Relaxed structures: P63/mmc WS2(0001) on R-3c Ga2O3(0001)

7 cells of WS2(0001) on 3 of Ga2O3(0001), with [41-50] along [10-10]; the film is strained by +3.0% and +3.0% in the plane and −0.9% along its normal. The learned potential PET-MAD placed the film on the substrate, for up to three pairs of terminations. DFT then relaxed up to 6 Å on each side of the interface, with the rest of the substrate held and the rest of the film rigid, and the same atoms of each slab alone.

The strained slab of P63/mmc WS2(0001) alone (56 S and 28 W atoms), relaxed in r2SCAN+rVV10:
84
Lattice="0 8.6351 0 -7.4782 -4.3175 0 0 0 34.56" pbc="T T F"
S -5.746 -2.619 6.526
S -3.609 -0.151 6.526
S -6.814 0.465 6.526
S -1.473 2.316 6.526
S -4.678 2.933 6.526
S -2.541 5.4 6.526
S -0.404 7.867 6.526
W -3.965 -2.001 8.057
W -7.17 -1.384 8.057
W -1.828 0.466 8.057
W -5.033 1.083 8.057
W -2.897 3.55 8.057
W -6.102 4.167 8.057
W -0.76 6.017 8.057
S -5.746 -2.619 9.589
S -3.609 -0.152 9.589
S -6.814 0.465 9.589
S -1.472 2.315 9.589
S -4.677 2.932 9.589
S -2.541 5.399 9.589
S -0.404 7.867 9.589
S -3.964 -2.006 12.668
S -7.168 -1.389 12.668
S -1.827 0.461 12.668
S -5.032 1.078 12.668
S -2.895 3.545 12.668
S -6.1 4.162 12.668
S -0.759 6.012 12.668
W -5.743 -2.622 14.204
W -3.607 -0.155 14.204
W -6.812 0.462 14.204
W -1.47 2.312 14.204
W -4.675 2.929 14.204
W -2.539 5.396 14.204
W -0.402 7.863 14.204
S -3.963 -2.007 15.74
S -7.168 -1.39 15.74
S -1.827 0.461 15.74
S -5.032 1.077 15.74
S -2.895 3.544 15.74
S -6.1 4.161 15.74
S -0.758 6.012 15.74
S -5.739 -2.623 18.815
S -3.603 -0.156 18.815
S -6.808 0.461 18.815
S -1.466 2.312 18.815
S -4.671 2.928 18.815
S -2.534 5.396 18.815
S -0.398 7.863 18.815
W -3.959 -2.007 20.351
W -7.164 -1.39 20.351
W -1.823 0.461 20.351
W -5.028 1.077 20.351
W -2.891 3.545 20.351
W -6.096 4.161 20.351
W -0.754 6.012 20.351
S -5.74 -2.623 21.887
S -3.603 -0.156 21.887
S -6.808 0.461 21.887
S -1.467 2.311 21.887
S -4.671 2.928 21.887
S -2.535 5.395 21.887
S -0.398 7.862 21.887
S -3.965 -2.005 24.945
S -7.17 -1.388 24.945
S -1.828 0.462 24.945
S -5.033 1.079 24.945
S -2.897 3.546 24.945
S -6.102 4.163 24.945
S -0.76 6.014 24.945
W -5.744 -2.622 26.481
W -3.607 -0.155 26.481
W -6.812 0.462 26.481
W -1.47 2.312 26.481
W -4.675 2.929 26.481
W -2.539 5.396 26.481
W -0.402 7.863 26.481
S -3.963 -2.005 28.018
S -7.168 -1.388 28.018
S -1.826 0.462 28.018
S -5.031 1.079 28.018
S -2.895 3.546 28.018
S -6.099 4.163 28.018
S -0.758 6.013 28.018
